Relaxed point defects in Ba3InScO5Cu2Te2 (I4mm)

Each is one defect in a periodic cell, named by the atoms that it adds and removes. Nearby atoms may have rearranged, and its site needn't be the most stable one. Unless it was free, the lattice is the bulk crystal's, which may come from another functional.

Cu in place of one Ba atom (Ba14Cu11In5O25Sc5Te10, charge -1), relaxed in r2SCAN:
70
Lattice="8.5339 4.267 0 4.267 -8.5339 0 2.1335 2.1335 -14.5574" pbc="T T T"
Ba 4.29 -0.013 -14.526
Ba 8.512 0.016 -14.524
O 8.551 -1.928 -12.579
O 4.264 1.917 -12.567
In 6.433 -6.398 -12.464
In 6.446 -2.153 -12.469
In 10.655 -2.148 -12.464
In 10.676 2.129 -12.476
In 6.364 2.152 -12.465
O 4.303 -2.187 -12.254
O 6.414 -0.001 -12.279
O 10.711 0.007 -12.266
O 8.512 2.168 -12.259
O 10.649 4.248 -12.258
O 12.811 -2.143 -12.222
O 6.642 -4.275 -12.067
O 10.442 -4.262 -12.045
Cu 8.54 -4.254 -11.567
Ba 4.294 -0.012 -10.586
Ba 8.549 -0.021 -10.586
Ba 12.856 -0.012 -10.526
Ba 8.521 4.249 -10.52
Te 6.497 -6.382 -8.875
Te 6.531 -2.216 -8.859
Te 10.663 -2.212 -8.875
Te 6.375 2.122 -8.844
Te 10.711 2.103 -8.759
Cu 12.865 -2.074 -7.362
Cu 6.357 -0.069 -7.367
Cu 6.329 -4.317 -7.284
Cu 10.56 -4.312 -7.281
Cu 4.429 -2.06 -7.299
Cu 8.617 -2.066 -7.264
Cu 10.6 -0.155 -7.286
Cu 2.126 0.058 -7.294
Cu 4.306 2.148 -7.255
Cu 8.506 2.121 -7.29
Te 8.5 4.299 -5.771
Te 4.224 -4.232 -5.738
Te 8.472 -4.236 -5.719
Te 4.247 0.022 -5.703
Te 8.488 0.021 -5.697
Ba 6.373 -6.394 -3.942
Ba 2.112 -2.101 -3.904
Ba 6.378 -2.131 -3.887
Ba 10.65 -2.129 -3.943
Ba 6.39 2.154 -3.941
O 4.254 -6.391 -2.278
O 10.659 -4.26 -2.288
O 6.404 0.02 -2.264
O 10.648 0.003 -2.279
O 4.253 2.141 -2.284
O 6.389 -4.271 -2.181
O 4.253 -2.125 -2.187
O 8.529 -2.137 -2.201
O 2.124 0.023 -2.185
O 8.521 2.155 -2.205
Sc 4.235 -4.276 -1.953
Sc 8.544 -4.275 -1.958
Sc 4.279 0.026 -1.956
Sc 8.527 0.007 -1.972
Sc 8.507 4.288 -1.959
Ba 6.397 -6.396 -0.085
O 4.157 -4.363 -0.016
O 8.662 -4.36 -0.015
O 12.68 -4.176 -0.015
Ba 10.616 -2.14 -0.01
O 8.541 0.009 -0.022
O 4.367 0.113 -0.016
Ba 6.447 2.14 0.001

Cu in place of one Sc atom (Ba15Cu11In5O25Sc4Te10, charge -2), relaxed in r2SCAN:
70
Lattice="8.5339 4.267 0 4.267 -8.5339 0 2.1335 2.1335 -14.5574" pbc="T T T"
In 6.42 -6.381 -12.537
In 6.385 -2.141 -12.534
In 10.67 -2.13 -12.521
In 6.415 2.121 -12.538
In 10.655 2.155 -12.543
O 10.677 -4.278 -12.265
O 8.523 -2.136 -12.27
O 12.818 -2.123 -12.278
O 10.669 0.02 -12.27
O 6.403 -4.261 -12.204
O 4.255 -2.11 -12.242
O 6.387 -0.006 -12.231
O 4.279 2.123 -12.229
O 8.538 2.135 -12.22
O 10.687 4.281 -12.231
Ba 8.544 -4.271 -10.604
Ba 4.269 0.002 -10.572
Ba 8.534 0.001 -10.616
Ba 12.798 0.016 -10.616
Ba 8.547 4.271 -10.617
Te 10.683 -2.123 -8.863
Te 6.393 -6.4 -8.846
Te 6.416 -2.138 -8.846
Te 6.417 2.127 -8.828
Te 10.677 2.132 -8.79
Cu 6.295 -4.284 -7.291
Cu 10.747 -4.248 -7.296
Cu 4.319 -2.186 -7.264
Cu 12.798 -2.168 -7.275
Cu 8.552 -2.065 -7.293
Cu 2.15 0.038 -7.276
Cu 6.401 -0.029 -7.275
Cu 10.6 -0.036 -7.267
Cu 4.275 2.01 -7.288
Cu 8.521 2.143 -7.253
Te 8.526 -4.281 -5.883
Te 4.217 -4.31 -5.711
Te 4.284 -0.049 -5.709
Te 8.495 0.015 -5.699
Te 8.556 4.28 -5.706
Ba 6.486 -6.322 -3.868
Ba 6.468 -2.22 -3.866
Ba 10.579 -2.214 -3.868
Ba 2.13 -2.135 -3.933
Ba 6.319 2.223 -3.869
O 4.268 -6.398 -2.28
O 4.252 -2.155 -2.3
O 2.156 -0.009 -2.303
O 6.397 0.004 -2.278
O 10.644 0.011 -2.298
O 8.542 2.162 -2.304
O 6.269 -4.27 -2.219
O 10.799 -4.259 -2.21
O 8.525 -1.997 -2.22
O 4.273 2.004 -2.216
Cu 8.543 -4.242 -2.079
Sc 4.222 -4.285 -1.994
Sc 4.283 -0.041 -1.996
Sc 8.513 0.05 -2
Sc 8.582 4.292 -1.994
Ba 6.544 -6.271 -0.162
Ba 6.517 -2.267 -0.165
Ba 10.528 -2.245 -0.158
Ba 6.278 2.281 -0.161
O 8.53 -4.26 -0.014
O 4.229 -4.234 -0.041
Ba 2.133 -2.131 -0.026
O 0.055 -0.026 -0.042
O 4.232 -0.047 -0.044
O 8.57 0.052 -0.048

Cu in place of one In atom (Ba15Cu11In4O25Sc5Te10, charge -2), relaxed in r2SCAN:
70
Lattice="8.5339 4.267 0 4.267 -8.5339 0 2.1335 2.1335 -14.5574" pbc="T T T"
Ba 8.421 -4.371 -14.467
Ba 12.908 -0.113 -14.461
Ba 4.162 0.114 -14.463
Ba 8.651 4.379 -14.463
Cu 6.407 -6.399 -12.563
In 6.402 -2.112 -12.523
In 10.649 -2.136 -12.523
In 6.425 2.139 -12.524
In 10.675 2.114 -12.52
O 6.409 -4.217 -12.382
O 12.752 -2.125 -12.384
O 4.322 2.129 -12.383
O 10.662 4.218 -12.387
O 10.674 -4.265 -12.282
O 4.272 -2.131 -12.293
O 8.551 -2.129 -12.253
O 8.525 2.13 -12.258
O 6.415 -0.009 -12.249
O 10.666 0.011 -12.24
Ba 8.455 -4.36 -10.679
Ba 12.895 -0.083 -10.678
Ba 4.183 0.086 -10.687
Ba 8.623 4.361 -10.678
Ba 8.538 0.004 -10.588
Te 10.635 -2.167 -8.865
Te 6.37 -2.096 -8.86
Te 10.715 2.11 -8.852
Te 6.452 2.172 -8.856
Te 6.408 -6.404 -8.646
Cu 10.652 -4.255 -7.276
Cu 8.478 -2.181 -7.293
Cu 4.285 -2.107 -7.262
Cu 10.658 -0.042 -7.297
Cu 6.354 0.051 -7.293
Cu 8.608 2.171 -7.289
Cu 6.416 -4.15 -7.249
Cu 12.676 -2.144 -7.242
Cu 2.091 -0.11 -7.215
Cu 4.409 2.13 -7.234
Te 8.521 0 -5.768
Te 4.248 -4.262 -5.719
Te 8.542 -4.267 -5.694
Te 4.255 -0.002 -5.693
Te 8.503 4.26 -5.681
Ba 6.387 -6.398 -3.906
Ba 2.127 -2.134 -3.89
Ba 6.396 -2.127 -3.94
Ba 10.659 -2.125 -3.888
Ba 6.403 2.115 -3.88
O 4.262 -6.386 -2.256
O 6.391 -4.251 -2.306
O 4.276 -2.127 -2.3
O 8.517 -2.143 -2.304
O 2.144 0.002 -2.255
O 6.408 -0.021 -2.289
O 10.664 0 -2.278
O 4.26 2.133 -2.292
O 10.654 -4.272 -2.247
O 8.536 2.116 -2.243
Sc 8.514 -4.279 -1.986
Sc 4.257 -4.247 -1.986
Sc 4.281 0.009 -1.987
Sc 8.542 -0.026 -1.977
Sc 8.531 4.27 -2.006
O 4.319 -4.212 -0.058
O 8.481 -4.224 -0.058
O 8.494 -0.068 -0.052
O 4.316 -0.044 -0.058
O 8.541 4.27 -0.099
Ba 6.399 -2.133 -0.038

Sc in place of one O atom (Ba15Cu10In5O24Sc6Te10, charge +1), loosely relaxed in r2SCAN:
70
Lattice="8.5339 4.267 0 4.267 -8.5339 0 2.1335 2.1335 -14.5574" pbc="T T T"
O 6.346 -5.835 -14.548
O 6.367 -2.715 -14.537
Ba 4.172 0.239 -14.528
Sc 7.21 -4.265 -13.33
O 4.306 2.662 -12.923
O 8.52 -2.75 -12.812
In 10.54 -2.285 -12.625
In 6.37 2.274 -12.648
In 10.422 2.091 -12.53
O 6.108 0.117 -12.418
O 10.581 4.297 -12.442
In 6.069 -2.023 -12.275
O 10.319 -0.143 -12.347
In 6.128 -6.439 -12.178
O 3.907 -2.183 -12.192
O 12.553 -2.127 -12.227
O 8.407 2.112 -12.054
O 10.678 -4.297 -11.895
Ba 4.035 -0.025 -10.499
Ba 8.341 -0.032 -10.547
Ba 12.57 -0.042 -10.525
Ba 8.466 -4.292 -10.37
Ba 8.406 4.256 -10.381
Te 10.487 2.085 -8.763
Te 6.202 -2.142 -8.702
Te 10.456 -2.117 -8.739
Te 6.208 2.053 -8.724
Te 6.233 -6.418 -8.616
Cu 10.862 -4.278 -7.283
Cu 6.594 -4.258 -7.169
Cu 4.014 -2.126 -7.184
Cu 8.291 -2.109 -7.169
Cu 12.519 -2.102 -7.167
Cu 2.366 -0.065 -7.191
Cu 6.6 -0.048 -7.175
Cu 10.829 -0.017 -7.218
Cu 8.318 2.115 -7.22
Cu 4.079 2.098 -7.127
Te 4.376 -4.229 -5.685
Te 8.721 -4.244 -5.686
Te 8.691 0.029 -5.664
Te 8.668 4.249 -5.736
Te 4.421 -0.041 -5.619
Ba 6.508 -6.387 -4.15
Ba 6.514 -2.195 -3.979
Ba 10.781 -2.079 -4.001
Ba 6.569 2.166 -3.995
Ba 2.212 -2.125 -3.827
O 4.429 -6.37 -2.506
O 4.456 2.144 -2.476
O 6.527 -0.026 -2.446
O 6.508 -4.262 -2.259
O 10.804 -4.192 -2.321
O 8.636 -2.12 -2.271
Sc 8.711 -4.193 -2.158
O 2.256 0.001 -2.212
O 10.729 -0.013 -2.182
O 4.383 -2.192 -2.102
Sc 4.494 -0.085 -2.111
Sc 12.863 -4.088 -1.96
Sc 8.574 0.02 -1.998
O 8.6 2.211 -2.045
Sc 4.297 -4.377 -1.925
Ba 6.99 -6.39 -0.702
O 8.733 -4.361 -0.192
O 4.645 0.168 -0.166
Ba 6.403 -2.225 -0.084
O 8.336 -0.103 -0.066
Ba 6.548 2.219 -0.114
Ba 10.386 -2.109 -0.027

Sc in place of one O atom (Ba15Cu10In5O24Sc6Te10, charge +3), relaxed in r2SCAN:
70
Lattice="8.5339 4.267 0 4.267 -8.5339 0 2.1335 2.1335 -14.5574" pbc="T T T"
Ba 12.956 0.179 -14.522
Ba 4.263 -0.087 -14.426
Sc 7.804 -2.66 -14.006
In 10.846 -2.056 -13.117
O 6.752 -4.028 -12.835
In 6.469 -6.308 -12.618
In 6.448 2.193 -12.515
In 10.685 2.191 -12.486
O 10.682 -4.185 -12.42
O 12.932 -1.92 -12.368
O 8.392 -1.814 -12.359
O 8.562 2.227 -12.359
O 10.664 0.051 -12.338
O 4.292 2.221 -12.347
O 10.7 4.33 -12.301
O 4.239 -2.146 -12.212
O 6.302 0.156 -12.032
In 6.238 -1.917 -11.848
Ba 8.662 -4.13 -10.688
Ba 8.523 4.439 -10.655
Ba 12.629 -0.003 -10.523
Ba 8.615 0.157 -10.539
Ba 4.155 0.236 -10.445
Te 6.373 -1.971 -8.855
Te 6.386 -6.171 -8.81
Te 6.41 2.343 -8.83
Te 10.644 2.325 -8.767
Te 10.641 -2.012 -8.739
Cu 6.41 -4.037 -7.276
Cu 4.229 -2.362 -7.272
Cu 8.516 -2.325 -7.271
Cu 12.781 -2.307 -7.265
Cu 10.717 0.207 -7.27
Cu 2.122 0.271 -7.264
Cu 6.436 0.305 -7.267
Cu 4.266 1.995 -7.285
Cu 8.503 2.002 -7.27
Cu 10.656 -4.099 -7.21
Te 4.311 -0.139 -5.806
Te 8.554 -0.131 -5.785
Te 4.318 -4.409 -5.697
Te 8.52 -4.399 -5.725
Te 8.541 4.153 -5.708
Ba 6.505 -2.184 -4.06
Ba 6.438 -6.558 -4.002
Ba 2.148 -2.223 -4.045
Ba 6.389 2.058 -3.983
Ba 10.663 -2.246 -3.928
O 4.414 -2.26 -2.469
O 2.226 -0.161 -2.347
O 6.475 -0.089 -2.284
O 10.706 -0.08 -2.299
O 8.528 2.052 -2.346
O 4.332 -6.446 -2.23
O 8.506 -2.293 -2.151
O 4.29 2.072 -2.194
O 10.643 -4.356 -2.11
Sc 4.225 -4.279 -2.05
Sc 4.408 -0.211 -2.125
Sc 8.506 4.156 -2.07
Sc 8.61 -0.013 -2.045
Sc 8.574 -4.348 -1.826
O 6.432 -4.477 -1.383
Ba 6.653 -7.181 -0.35
O 0.118 -0.165 -0.14
O 4.36 -0.24 -0.12
O 8.613 0.054 -0.076
Ba 6.611 2.052 -0.067
O 4.027 -4.013 -0.046
Ba 6.549 -1.804 -0.017

Sc in place of one O atom (Ba15Cu10In5O24Sc6Te10, charge +5), loosely relaxed in r2SCAN:
70
Lattice="8.5339 4.267 0 4.267 -8.5339 0 2.1335 2.1335 -14.5574" pbc="T T T"
O 6.535 -6.338 -14.432
Ba 8.464 0.023 -14.446
Ba 4.418 0.045 -14.321
Ba 8.519 4.277 -14.303
Ba 8.596 -4.388 -14.227
Ba 13.19 -0.179 -13.727
In 10.797 2.018 -12.642
In 10.759 -2.149 -12.531
O 8.665 2.075 -12.472
O 8.639 -2.161 -12.443
In 6.51 -2.148 -12.412
In 6.515 2.099 -12.43
O 10.777 4.128 -12.445
O 10.762 -4.278 -12.332
O 6.512 -0.032 -12.329
In 2.291 1.996 -12.273
O 4.362 -2.225 -12.194
O 10.828 -0.06 -12.19
O 4.396 2.068 -12.211
O 6.566 -4.316 -12.089
O 12.921 -2.233 -12.149
Ba 8.697 -0.049 -10.568
Ba 8.698 -4.294 -10.462
Ba 4.369 -0.115 -10.518
Ba 8.629 4.177 -10.523
Ba 12.837 -0.046 -10.293
Te 6.553 -6.486 -8.888
Te 6.533 -2.175 -8.881
Te 6.547 2.013 -8.896
Te 10.762 2.102 -8.762
Te 10.787 -2.211 -8.666
Cu 6.245 -4.333 -7.393
Cu 4.452 2.092 -7.365
Cu 10.622 -4.488 -7.332
Cu 13.058 -2.163 -7.282
Cu 4.445 -2.106 -7.345
Cu 8.568 -1.944 -7.336
Cu 6.308 -0.09 -7.327
Cu 2.047 -0.007 -7.298
Cu 10.428 -0.003 -7.291
Cu 8.64 2.15 -7.296
Te 8.392 -4.285 -5.929
Te 4.21 -4.231 -5.814
Te 4.205 -0.006 -5.796
Te 8.361 0.092 -5.673
Te 8.496 4.236 -5.746
Ba 10.576 -2.117 -4.68
Ba 6.22 2.18 -4.19
Ba 6.363 -6.427 -4.147
Ba 2.119 -2.082 -4.069
Ba 6.325 -2.18 -4.029
O 8.686 -2.645 -2.73
O 10.336 -0.029 -2.562
O 6.35 -0.06 -2.288
O 4.315 2.148 -2.322
O 6.167 -4.461 -2.152
O 4.135 -2.19 -2.191
O 2.087 0.136 -2.243
O 8.168 2.399 -2.15
Sc 8.254 0.441 -2.124
O 11.865 -2.378 -2.036
Sc 4.237 0.018 -1.951
Sc 8.158 -4.471 -1.942
Sc 4.136 -4.219 -1.93
Sc 8.681 4.353 -1.81
Sc 9.964 -1.715 -1.637
O 8.769 -0.47 -0.331
O 8.858 -4.13 -0.13
O 4.08 -4.346 -0.008
O 4.257 0.008 -0.014

Sc in place of one O atom (Ba15Cu10In5O24Sc6Te10, charge -1), loosely relaxed in r2SCAN:
70
Lattice="8.5339 4.267 0 4.267 -8.5339 0 2.1335 2.1335 -14.5574" pbc="T T T"
Ba 8.663 4.494 -14.554
Ba 8.394 -0.204 -14.496
Ba 11.957 0.127 -14.502
Ba 4.247 -0.011 -14.437
In 10.62 -2.154 -12.483
In 6.512 2.045 -12.521
In 10.45 2.218 -12.502
In 6.386 -6.272 -12.357
In 6.312 -2.278 -12.351
O 3.981 -2.039 -12.422
O 6.438 -0.103 -12.387
O 4.451 2.008 -12.397
O 10.73 -4.328 -12.278
O 8.601 -2.231 -12.298
O 12.64 -2.066 -12.293
O 10.488 0.037 -12.265
O 10.516 4.361 -12.326
O 8.48 2.104 -11.896
Ba 8.479 -4.345 -10.645
Ba 4.194 -0.029 -10.64
Ba 12.729 0.028 -10.637
Ba 8.439 -0.136 -10.507
Ba 8.478 4.335 -10.503
Te 6.29 2.061 -8.754
Te 10.558 2.081 -8.766
Te 6.318 -6.436 -8.659
Te 10.565 -2.188 -8.714
Te 6.262 -2.219 -8.639
Cu 10.796 -4.385 -7.206
Cu 4.058 -2.115 -7.173
Cu 8.377 -2.067 -7.172
Cu 12.669 -2.028 -7.176
Cu 2.291 -0.096 -7.204
Cu 6.548 -0.081 -7.186
Cu 10.845 -0.047 -7.201
Cu 4.167 2.175 -7.174
Cu 8.383 2.206 -7.224
Cu 6.527 -4.358 -7.121
Te 4.36 0.019 -5.651
Te 8.662 0.066 -5.678
Te 8.632 4.327 -5.664
Te 4.341 -4.243 -5.588
Te 8.654 -4.222 -5.645
Ba 6.49 -2.123 -4.017
Ba 6.451 2.18 -4.015
Ba 6.485 -6.4 -3.915
Ba 2.197 -2.103 -3.926
Ba 10.715 -2.089 -3.866
O 6.451 0.029 -2.506
O 6.449 -4.255 -2.353
O 10.711 -4.256 -2.313
O 4.365 -2.135 -2.284
O 8.544 -2.098 -2.301
O 2.228 -0.009 -2.264
O 4.353 2.141 -2.305
O 8.55 2.168 -2.301
O 10.671 0.057 -2.24
O 4.317 -6.396 -2.088
Sc 4.297 -4.19 -2.074
Sc 8.572 -4.245 -2.102
Sc 4.429 -0.051 -2.064
Sc 8.474 0.081 -2.052
Sc 8.613 4.216 -2.073
O 4.357 -4.31 -0.111
O 8.533 -4.277 -0.123
O 4.602 -0.074 -0.103
O 0.041 0.024 -0.109
O 8.248 0.154 -0.097
Ba 7.206 -6.519 -0.04
Sc 4.282 -6.397 -0.011

Sc in place of one Te atom (Ba15Cu10In5O25Sc6Te9, charge +1), relaxed in r2SCAN:
70
Lattice="8.5339 4.267 0 4.267 -8.5339 0 2.1335 2.1335 -14.5574" pbc="T T T"
O 6.399 -6.404 -14.482
Ba 8.501 -4.338 -14.547
Ba 4.204 0.036 -14.548
In 6.444 -2.084 -12.581
In 10.629 -2.107 -12.583
In 6.44 2.093 -12.586
In 10.643 2.094 -12.594
O 6.436 -4.161 -12.414
O 12.703 -2.105 -12.419
O 4.362 2.099 -12.425
O 10.63 4.167 -12.416
In 6.398 -6.398 -12.252
O 10.667 -4.277 -12.34
O 4.274 -2.118 -12.347
O 8.567 -2.114 -12.176
O 6.422 -0.022 -12.17
O 10.654 0.026 -12.197
O 8.515 2.099 -12.215
Ba 8.585 -4.28 -10.707
Ba 4.265 -0.048 -10.697
Ba 12.807 0.089 -10.739
Ba 8.481 4.233 -10.74
Ba 8.536 0.005 -10.53
Sc 6.256 -6.394 -8.923
Te 10.915 -2.085 -8.767
Te 6.475 -2.316 -8.717
Te 6.204 2.085 -8.739
Te 10.623 2.315 -8.734
Cu 10.651 -4.25 -7.293
Cu 4.279 -2.093 -7.261
Cu 8.721 -2.104 -7.26
Cu 6.433 -0.097 -7.255
Cu 10.645 0.085 -7.273
Cu 8.418 2.076 -7.277
Cu 6.391 -4.517 -7.198
Cu 2.144 0.264 -7.203
Cu 3.933 2.143 -7.242
Cu 12.998 -2.142 -7.11
Te 8.553 -4.266 -5.736
Te 4.256 -4.24 -5.719
Te 4.284 0.025 -5.714
Te 8.561 -0.005 -5.71
Te 8.529 4.223 -5.745
Ba 6.415 -2.135 -3.966
Ba 6.386 -6.417 -3.876
Ba 10.693 -2.154 -3.873
Ba 2.126 -2.118 -3.868
Ba 6.42 2.138 -3.875
O 4.287 -2.125 -2.356
O 6.398 -4.261 -2.349
O 8.534 -2.152 -2.348
O 6.421 -0.013 -2.344
O 10.68 -0.007 -2.297
O 4.272 2.128 -2.296
O 4.272 -6.407 -2.19
O 10.68 -4.275 -2.202
O 2.134 0.002 -2.195
O 8.547 2.135 -2.201
Sc 8.513 -4.274 -2.021
Sc 4.278 -4.242 -2.017
Sc 4.298 -0.006 -2.022
Sc 8.546 -0.029 -2.026
Sc 8.539 4.264 -1.872
O 8.41 -4.223 -0.096
O 4.338 -4.124 -0.093
Ba 6.412 -2.129 -0.127
O 4.401 -0.061 -0.098
O 8.5 -0.131 -0.103
Ba 10.733 -2.178 -0.002
Ba 6.437 2.196 -0.014

Sc in place of one Te atom (Ba15Cu10In5O25Sc6Te9, charge +3), loosely relaxed in r2SCAN:
70
Lattice="8.5339 4.267 0 4.267 -8.5339 0 2.1335 2.1335 -14.5574" pbc="T T T"
In 6.4 -6.404 -12.568
In 6.434 -2.19 -12.54
In 10.73 -2.101 -12.534
In 6.342 2.096 -12.529
In 10.634 2.187 -12.542
O 10.668 -4.27 -12.362
O 4.266 -2.135 -12.376
O 8.581 -2.112 -12.296
O 6.42 -0.045 -12.284
O 10.652 0.042 -12.294
O 8.492 2.108 -12.299
O 6.421 -4.305 -12.05
O 12.848 -2.12 -12.022
O 4.22 2.105 -12.018
O 10.646 4.301 -12.038
Ba 8.665 -4.171 -10.63
Ba 4.365 -0.151 -10.622
Ba 8.543 0.004 -10.589
Ba 12.704 0.131 -10.623
Ba 8.404 4.151 -10.621
Sc 6.42 -6.421 -9.134
Te 6.475 -2.297 -8.759
Te 10.847 -2.073 -8.764
Te 6.22 2.058 -8.746
Te 10.598 2.281 -8.74
Cu 6.389 -4.592 -7.378
Cu 13.125 -2.132 -7.356
Cu 2.156 0.292 -7.36
Cu 10.652 -4.264 -7.3
Cu 4.283 -2.106 -7.295
Cu 8.64 -2.045 -7.274
Cu 6.46 -0.126 -7.268
Cu 10.597 0.056 -7.273
Cu 3.97 2.145 -7.325
Cu 8.425 2.078 -7.259
Te 4.294 -4.276 -5.833
Te 8.501 -4.25 -5.828
Te 4.255 0.023 -5.803
Te 8.553 4.277 -5.835
Te 8.528 0.005 -5.687
Ba 6.408 -6.396 -3.922
Ba 2.139 -2.13 -3.94
Ba 6.389 -2.131 -3.898
Ba 10.677 -2.128 -3.945
Ba 6.381 2.148 -3.945
O 4.274 -6.399 -2.303
O 10.669 -4.258 -2.324
O 4.256 -2.145 -2.266
O 8.54 -2.117 -2.266
O 2.126 -0.002 -2.302
O 6.377 0.016 -2.263
O 8.526 2.145 -2.318
O 6.419 -4.271 -2.25
O 10.669 0.001 -2.243
O 4.264 2.136 -2.225
Sc 4.285 -4.28 -1.993
Sc 8.553 -4.241 -1.987
Sc 4.244 -0.017 -1.984
Sc 8.508 0.023 -2.006
Sc 8.532 4.27 -2.012
Ba 6.452 -6.37 -0.099
Ba 2.151 -2.19 -0.115
Ba 10.642 -2.071 -0.116
O 8.495 0.098 -0.056
Ba 6.346 2.111 -0.119
O 8.527 4.263 -0.056
O 4.304 -4.354 -0.049
O 8.645 -4.225 -0.042
Ba 6.401 -2.134 -0.007
O 4.164 -0.043 -0.038

Sc in place of one Te atom (Ba15Cu10In5O25Sc6Te9, charge -1), loosely relaxed in r2SCAN:
70
Lattice="8.5339 4.267 0 4.267 -8.5339 0 2.1335 2.1335 -14.5574" pbc="T T T"
Ba 8.477 -4.334 -14.531
Ba 12.869 -0.07 -14.547
Ba 4.199 0.048 -14.531
O 2.155 2.114 -14.485
Ba 8.585 4.333 -14.516
In 10.618 -2.128 -12.576
In 10.66 2.099 -12.553
O 6.407 -4.171 -12.459
In 6.426 -2.079 -12.542
O 12.707 -2.111 -12.47
In 6.441 2.117 -12.545
O 4.351 2.119 -12.403
O 10.657 4.185 -12.422
O 10.672 -4.271 -12.336
O 4.274 -2.114 -12.27
O 8.529 2.119 -12.251
In 6.396 -6.394 -12.224
O 8.548 -2.131 -12.204
O 6.403 -0.003 -12.163
O 10.671 0.008 -12.23
Ba 12.787 0.022 -10.695
Ba 8.535 4.27 -10.653
Ba 8.555 -4.293 -10.639
Ba 4.276 0.007 -10.634
Ba 8.548 0 -10.556
Sc 6.346 -6.346 -8.754
Te 6.426 -2.16 -8.836
Te 10.672 -2.168 -8.807
Te 6.436 2.142 -8.763
Te 10.684 2.132 -8.83
Cu 6.834 -4.239 -7.358
Cu 12.779 -2.608 -7.369
Cu 1.739 0.003 -7.41
Cu 4.259 2.537 -7.409
Cu 4.297 -2.101 -7.275
Cu 6.395 -0.05 -7.263
Cu 10.637 -0.022 -7.283
Cu 10.649 -4.261 -7.179
Cu 8.537 -2.148 -7.218
Cu 8.607 2.146 -7.219
Te 4.418 -4.416 -6.023
Te 4.114 0.134 -5.97
Te 8.541 -0.003 -5.713
Te 8.643 -4.168 -5.489
Te 8.441 4.14 -5.489
Ba 6.359 -2.113 -4.002
Ba 6.376 -6.411 -3.9
Ba 2.163 -2.133 -3.917
Ba 10.73 -2.104 -3.862
Ba 6.375 2.081 -3.848
O 6.376 -4.233 -2.35
O 4.278 -2.117 -2.362
O 8.529 -2.131 -2.315
O 6.404 -0.033 -2.282
O 10.69 0.016 -2.284
O 4.241 2.122 -2.264
O 4.284 -6.391 -2.153
O 2.131 -0.014 -2.207
O 8.541 2.119 -2.174
O 10.67 -4.272 -2.124
Sc 8.511 -4.253 -2.03
Sc 4.284 -4.229 -1.977
Sc 4.264 -0.003 -1.984
Sc 8.551 -0.025 -2.002
Sc 8.534 4.243 -1.889
O 8.382 -4.214 -0.096
O 4.325 -4.086 -0.06
Ba 6.422 -2.11 -0.113
O 4.338 -0.076 -0.064
O 8.539 -0.121 -0.073

Sc in place of one Te atom (Ba15Cu10In5O25Sc6Te9, charge +4, atomic moments summing to 0.5 μB), loosely relaxed in r2SCAN:
70
Lattice="8.5339 4.267 0 4.267 -8.5339 0 2.1335 2.1335 -14.5574" pbc="T T T"
Ba 8.545 -4.245 -14.498
In 6.395 -6.407 -12.624
In 10.69 2.139 -12.563
In 6.384 -2.125 -12.541
In 10.69 -2.145 -12.54
In 6.41 2.139 -12.541
O 8.531 -2.17 -12.353
O 6.4 -4.283 -12.304
O 6.367 0.014 -12.283
O 10.71 -0.009 -12.324
O 4.247 2.154 -12.308
O 8.558 2.17 -12.325
O 10.687 4.285 -12.268
O 10.663 -4.272 -12.239
O 4.268 -2.13 -12.209
O 12.829 -2.145 -12.234
Ba 8.544 -0.001 -10.765
Ba 8.492 -4.306 -10.659
Ba 12.849 -0.041 -10.656
Ba 4.231 0.057 -10.654
Ba 8.587 4.299 -10.65
Te 10.559 -2.132 -9.021
Te 6.399 -2.026 -9.036
Te 10.685 2.018 -9.03
Te 6.527 2.146 -9.003
Cu 10.649 -4.244 -7.457
Cu 4.264 -2.115 -7.467
Cu 8.499 -1.997 -7.377
Cu 6.534 0.026 -7.379
Cu 10.516 -0.02 -7.368
Cu 8.6 1.964 -7.376
Cu 6.41 -3.496 -7.068
Cu 12.048 -2.109 -7.067
Cu 2.108 -0.749 -7.083
Cu 5.012 2.136 -7.068
Sc 6.389 -6.404 -6.948
Te 4.325 -4.313 -5.927
Te 8.467 -4.33 -5.899
Te 4.204 0.052 -5.935
Te 8.578 4.331 -5.904
Te 8.525 -0.013 -5.712
Ba 2.145 -2.141 -3.884
Ba 6.4 -2.137 -3.851
Ba 10.664 -2.14 -3.883
Ba 6.4 2.124 -3.886
Ba 6.403 -6.4 -3.682
O 10.667 -4.274 -2.368
O 4.252 -6.398 -2.268
O 4.269 -2.139 -2.316
O 8.542 -2.144 -2.292
O 2.135 -0.023 -2.269
O 6.403 -0.009 -2.291
O 10.675 -0.003 -2.337
O 4.288 2.122 -2.262
O 8.532 2.129 -2.35
O 6.408 -4.258 -2.219
Sc 4.246 -4.262 -1.966
Sc 8.565 -4.267 -1.967
Sc 4.278 -0.015 -1.967
Sc 8.55 0.002 -2.01
Sc 8.518 4.249 -2.019
O 8.588 0.028 -0.078
O 8.472 4.223 -0.107
O 8.618 -4.291 -0.048
O 4.199 -4.244 -0.048
Ba 2.144 -2.122 -0.028
Ba 6.42 -2.141 -0.035
Ba 10.66 -2.124 -0.025
O 4.276 -0.018 -0.049
Ba 6.404 2.097 -0.023
